Relaxed surfaces of Cu4ZnGe2S7 (Cc)

Miller indices refer to the conventional cell with roughly a = 16.6 Å, b = 6.5 Å, c = 9.7 Å, beta = 92.5°. A slab's termination, or an adsorbate's site, needn't be the most stable one. Unless it was free, the lattice is the bulk crystal's, which may come from another functional.

A (11-1) slab (16 Cu, 8 Ge, 28 S and 4 Zn atoms), relaxed in r2SCAN with the first 20 atoms held:
56
Lattice="8.9067 0 0 -2.7348 11.287 0 0 0 24.4872" pbc="T T F"
Zn -0.566 5.219 10.635
Ge 4.722 4.598 10.676
S 6.719 3.564 10.87
S 3.118 2.883 10.991
Cu 4.119 0.822 11.316
Zn 0.438 0.06 11.437
S -0.151 10.447 11.612
S 4.971 9.717 11.712
Cu 6.04 7.687 11.984
Cu 2.351 7.001 12.202
S 4.446 6.092 12.285
S 0.808 5.349 12.516
Cu 1.819 3.292 12.855
Cu 6.959 2.641 12.974
S 0.188 1.717 13.077
S 5.4 1.002 13.2
Cu 3.698 10.284 13.547
Cu 0.076 9.437 13.686
S 2.183 8.61 13.803
S -1.55 7.856 13.897
S 2.909 2.154 7.22
Cu 4.067 3.872 7.643
S -0.153 9.714 7.834
S 4.845 9.255 7.938
Cu 3.727 0.294 8.146
Cu -2.218 10.433 8.28
S 4.573 5.648 8.682
S 0.736 4.726 8.752
Cu 5.818 7.511 8.856
Ge 1.793 2.783 9.051
Cu 2.406 6.127 9.076
S 0.258 1.118 9.339
S 5.444 0.394 9.515
Cu 7.126 1.779 9.702
Ge 3.744 9.732 9.789
Ge 0.059 8.999 9.894
S -1.417 7.319 10.24
S 2.14 8.049 10.155
Ge -0.499 5.882 14.265
Cu 4.643 5.209 14.364
S 6.765 4.362 14.506
S 3.182 3.496 14.639
Ge 4.098 1.501 14.946
Ge 0.527 0.723 15.077
Zn 5.616 8.217 15.287
S -0.172 11.084 15.279
S 5.103 10.42 15.41
Cu 1.428 3.892 15.905
Ge 2.344 7.733 15.87
Zn 7.049 2.739 16.065
S 0.725 5.999 16.142
S 4.303 6.63 16.102
Cu 3.229 10.741 16.602
S 0.239 2.204 16.724
S 5.283 1.588 16.843
S 1.983 9.145 17.43

A (010) slab (32 Cu, 16 Ge, 56 S and 8 Zn atoms), relaxed in r2SCAN:
112
Lattice="9.6716 0 0 0.7631 16.5951 0 0 0 25.024" pbc="T T F"
Ge 2.869 14.196 6.716
Ge 7.845 2.215 6.783
S 3.362 1.658 6.858
S 8.076 13.463 6.914
S 9.061 6.463 7.104
S 2.308 8.919 7.129
S 5.192 11.226 7.093
S 6.226 4.026 7.209
S 1.416 15.902 7.249
Cu 4.767 0.25 7.662
Cu 9.487 12.044 7.714
Cu 0.66 4.817 7.804
Zn 3.627 7.229 7.754
Cu 6.532 9.634 7.768
Cu 6.173 13.087 8.031
Zn 8.996 15.215 8.007
Cu 1.564 1.24 8.06
S 5.835 7.554 8.088
S 6.882 0.544 8.22
S 9.599 2.786 8.242
Cu 4.273 3.146 8.196
Ge 7.262 5.755 8.168
Ge 3.355 10.633 8.193
S 4.729 14.807 8.167
S 2.831 5.143 8.322
Cu 0.377 8.201 8.255
S 8.663 10.018 8.295
S 1.927 12.422 8.26
Cu 5.23 8.274 10.191
S 1.931 0.589 10.346
Cu 9.121 3.49 10.324
S 3.795 10.032 10.315
Zn 4.166 15.338 10.33
Cu 6.341 1.072 10.358
S 4.838 2.817 10.38
S 7.64 5.236 10.352
Ge 2.4 5.813 10.435
S 0.985 7.569 10.42
Ge 8.2 10.596 10.406
S 6.669 12.388 10.357
Cu 1.237 12.955 10.388
S 9.529 14.762 10.361
Cu 5.682 4.648 11.395
S 4.31 6.471 11.412
Zn 8.602 7.069 11.391
S 7.13 8.883 11.42
Cu 1.883 9.425 11.393
Cu 4.717 11.801 11.434
Ge 7.673 14.162 11.438
S 6.19 15.865 11.432
S 8.25 1.71 11.451
Ge 2.979 2.235 11.456
S 1.418 4.027 11.479
S 10.064 11.137 11.475
S 3.209 13.524 11.462
Cu 0.797 16.542 11.485
S 6.254 4.027 13.545
S 5.228 11.137 13.549
Cu 5.633 16.542 13.539
S 3.414 1.71 13.573
Ge 7.815 2.235 13.568
Cu 0.847 4.648 13.629
S 9.146 6.471 13.612
Zn 3.766 7.069 13.633
S 2.294 8.883 13.604
Cu 6.719 9.425 13.631
Cu 9.552 11.801 13.59
S 8.045 13.524 13.562
Ge 2.837 14.162 13.586
S 1.354 15.865 13.592
S 9.674 2.817 14.644
Ge 7.236 5.813 14.589
S 5.821 7.569 14.605
Ge 3.364 10.596 14.618
Cu 6.073 12.955 14.636
S 6.767 0.589 14.678
Cu 1.506 1.072 14.666
Cu 4.285 3.49 14.7
S 2.805 5.236 14.672
S 8.631 10.032 14.709
S 1.834 12.388 14.667
S 4.693 14.762 14.663
Zn 9.002 15.338 14.694
Cu 0.395 8.274 14.833
S 7.667 5.143 16.702
S 3.827 10.018 16.729
S 2.047 0.544 16.804
S 4.764 2.786 16.782
Cu 9.109 3.146 16.828
Cu 5.213 8.201 16.77
Ge 8.191 10.633 16.832
S 6.763 12.422 16.764
Ge 2.426 5.755 16.856
S 0.999 7.554 16.936
S 9.565 14.807 16.857
Cu 6.4 1.24 16.964
Cu 1.337 13.087 16.993
Zn 4.16 15.215 17.017
Cu 5.496 4.817 17.22
Zn 8.463 7.229 17.27
Cu 1.696 9.634 17.256
Cu 4.651 12.044 17.31
Cu 9.603 0.25 17.362
S 1.39 4.026 17.815
S 6.252 15.902 17.775
S 4.225 6.463 17.92
S 7.144 8.919 17.895
S 10.028 11.226 17.931
S 3.241 13.463 18.11
S 8.197 1.658 18.166
Ge 3.009 2.215 18.241
Ge 7.704 14.196 18.308

A (11-1) slab (16 Cu, 8 Ge, 28 S and 4 Zn atoms), relaxed in r2SCAN with the first 22 atoms held:
56
Lattice="8.9067 0 0 -2.7348 11.287 0 0 0 24.1735" pbc="T T F"
Zn -0.566 5.219 10.321
Ge 4.722 4.598 10.362
S 6.719 3.564 10.556
S 3.118 2.883 10.677
Cu 4.119 0.822 11.003
Zn 0.438 0.06 11.124
S -0.151 10.447 11.299
S 4.971 9.717 11.398
Cu 6.04 7.687 11.67
Cu 2.351 7.001 11.889
S 4.446 6.092 11.971
S 0.808 5.349 12.202
Cu 1.819 3.292 12.542
Cu 6.959 2.641 12.66
S 0.188 1.717 12.764
S 5.4 1.002 12.887
Cu 3.698 10.284 13.233
Cu 0.076 9.437 13.372
S 2.183 8.61 13.489
S -1.55 7.856 13.583
Ge -0.522 5.891 13.925
Cu 4.712 5.113 14.014
S 3.075 2.313 7.005
S -0.172 9.722 7.537
S 4.921 9.198 7.697
Cu 3.636 0.346 7.825
Cu -2.215 10.491 8.025
S 4.52 5.449 8.362
S 0.737 4.735 8.469
Cu 5.652 7.316 8.632
Ge 1.849 2.811 8.659
Cu 2.432 6.107 8.799
S 0.27 1.163 9.078
S 5.415 0.378 9.185
Cu 7.102 1.758 9.386
Ge 3.729 9.728 9.447
Ge 0.035 8.968 9.566
S 2.129 8.036 9.837
S -1.456 7.301 9.919
S 6.791 4.331 14.227
S 3.154 3.538 14.349
Ge 4.146 1.597 14.6
Ge 0.387 0.773 14.771
S -0.232 11.191 14.798
Zn 5.581 8.206 14.891
S 5.056 10.405 15.154
Ge 2.381 7.59 15.477
Cu 1.409 3.879 15.632
Zn 7.036 2.773 15.833
S 0.713 5.99 15.841
S 4.349 6.58 15.771
Cu 0.676 10.053 16.317
Cu 3.201 10.747 16.383
S 0.222 2.203 16.48
S 5.255 1.597 16.566
S 2.197 8.935 17.269

A (31-1) slab (24 Cu, 12 Ge, 42 S and 6 Zn atoms), relaxed in r2SCAN with the first 33 atoms held:
84
Lattice="11.6136 0 0 5.6566 11.4019 0 0 0 26.9433" pbc="T T F"
Zn 11.569 0.87 11.081
S 12.933 8.534 11.499
Cu 11.222 4.57 11.578
S 4.748 6.975 11.628
Cu 3.026 3.089 11.683
Ge 14.226 6.644 12.106
S 15.845 10.678 12.08
Cu 5.957 5.129 12.171
S 7.724 9.151 12.154
S 1.624 1.477 12.611
Cu 5.486 8.862 12.664
Ge 9.013 7.257 12.756
S 10.665 11.324 12.766
S 8 2.064 13.234
S 4.668 3.562 13.208
Cu 11.907 9.496 13.337
Cu 8.428 11.032 13.294
S 7.539 5.829 13.693
Ge 5.848 1.738 13.781
S 11.018 4.123 13.803
Cu 9.154 0.224 13.924
S 10.53 7.906 14.23
S 13.929 6.431 14.333
Ge 12.244 2.346 14.425
Zn 8.765 3.968 14.368
Cu 11.705 6.053 14.828
S 5.359 8.562 14.926
S 13.51 10.024 14.863
Zn 3.514 4.542 14.977
S 10.836 0.805 15.396
Cu 14.781 8.242 15.474
S 8.307 10.648 15.524
Cu 6.585 6.761 15.579
S 9.953 1.224 7.044
S 6.439 2.749 7.02
S 12.851 3.59 7.519
Cu 7.935 1.5 7.992
S 4.343 5.498 8.157
Ge 11.146 2.509 8.303
Cu 16.361 10.923 8.25
Ge 5.502 3.687 8.705
S 7.107 7.748 8.705
S 15.221 9.092 8.709
Cu 2.03 1.881 8.756
Cu 2.425 4.779 8.949
S 10.073 9.797 9.277
S 6.758 11.301 9.264
Cu 4.939 7.35 9.374
S 4.031 2.195 9.787
Ge 7.959 9.417 9.833
S 7.432 0.413 9.881
Cu 7.944 6.094 9.868
Zn 5.154 0.276 10.419
S 10.4 2.776 10.407
S 6.977 4.183 10.36
Cu 11.027 8.207 10.458
Ge 14.365 10.048 10.473
Cu 8.152 2.323 10.891
S 9.918 6.336 10.939
S 13.384 4.89 11.058
Cu 3.426 1.215 16.041
S 2.097 2.971 16.007
Ge 6.17 10.324 16.026
S 5.631 1.426 16.065
Cu 9.561 8.817 16.087
S 5.133 5.201 16.494
Cu 6.441 3.432 16.667
S 8.63 3.642 16.662
Ge 12.58 10.88 16.708
Cu 9.41 1.583 16.872
S 8.28 7.222 17.046
S 11.424 5.658 17.084
Zn 12.349 7.621 17.61
S 11.1 9.509 17.631
Cu 13.076 4.345 17.709
S 14.589 7.758 17.749
Cu 15.348 9.809 18.099
S 8.355 0.172 18.219
Ge 9.292 5.387 18.18
S 5.952 10.146 18.221
Zn 6.635 7.959 18.404
Ge 4.14 5.864 18.493
S 2.909 4.318 19.326
S 5.692 6.556 19.848

A (100) slab (16 Cu, 8 Ge, 28 S and 4 Zn atoms), relaxed in r2SCAN with the first 24 atoms held:
56
Lattice="6.4293 0 0 0 9.6716 0 0 0 30.0335" pbc="T T F"
S 2.153 0.004 11.8
S 4.276 4.839 11.8
Ge 1.071 1.849 12.369
Ge 5.358 6.685 12.369
S 5.395 1.426 12.907
S 1.034 6.262 12.907
Cu 4.333 3.351 13.516
Cu 2.097 8.187 13.516
S 2.135 2.912 14.051
S 4.295 7.748 14.051
Cu 0.987 4.82 14.666
Cu 5.442 9.656 14.666
S 5.313 4.247 15.368
S 1.116 9.082 15.368
Zn 2.11 1.457 15.868
Zn 4.319 6.292 15.868
S 4.308 0.914 16.476
S 2.121 5.749 16.476
Ge 5.354 2.802 17.088
Ge 1.075 7.638 17.088
S 1.041 2.403 17.713
S 5.388 7.239 17.713
Cu 2.128 4.368 18.288
Cu 4.302 9.204 18.288
S 2.024 3.784 7.064
S 4.405 8.62 7.064
S 1.173 0.488 8.118
Zn 5.356 0.665 8.124
S 5.256 5.324 8.118
Zn 1.073 5.501 8.124
Ge 2.102 2.398 8.721
Ge 4.328 7.234 8.721
S 4.224 2.079 9.466
S 2.205 6.915 9.466
Cu 5.373 4.041 9.976
Cu 1.056 8.877 9.976
S 1.071 3.369 10.586
S 5.358 8.205 10.586
Cu 4.269 0.513 11.121
Cu 2.16 5.349 11.121
S 4.294 3.784 18.927
S 2.135 8.62 18.927
Cu 1.066 0.928 19.484
Cu 5.364 5.764 19.484
S 5.333 0.428 20.067
S 1.097 5.264 20.067
Ge 4.316 2.268 20.767
Ge 2.113 7.104 20.767
S 2.138 2.015 21.245
S 4.291 6.85 21.245
Cu 0.672 3.712 21.572
Cu 5.757 8.548 21.572
Cu 1.726 0.114 22.078
Cu 4.703 4.95 22.078
S 5.301 2.993 22.641
S 1.128 7.829 22.641
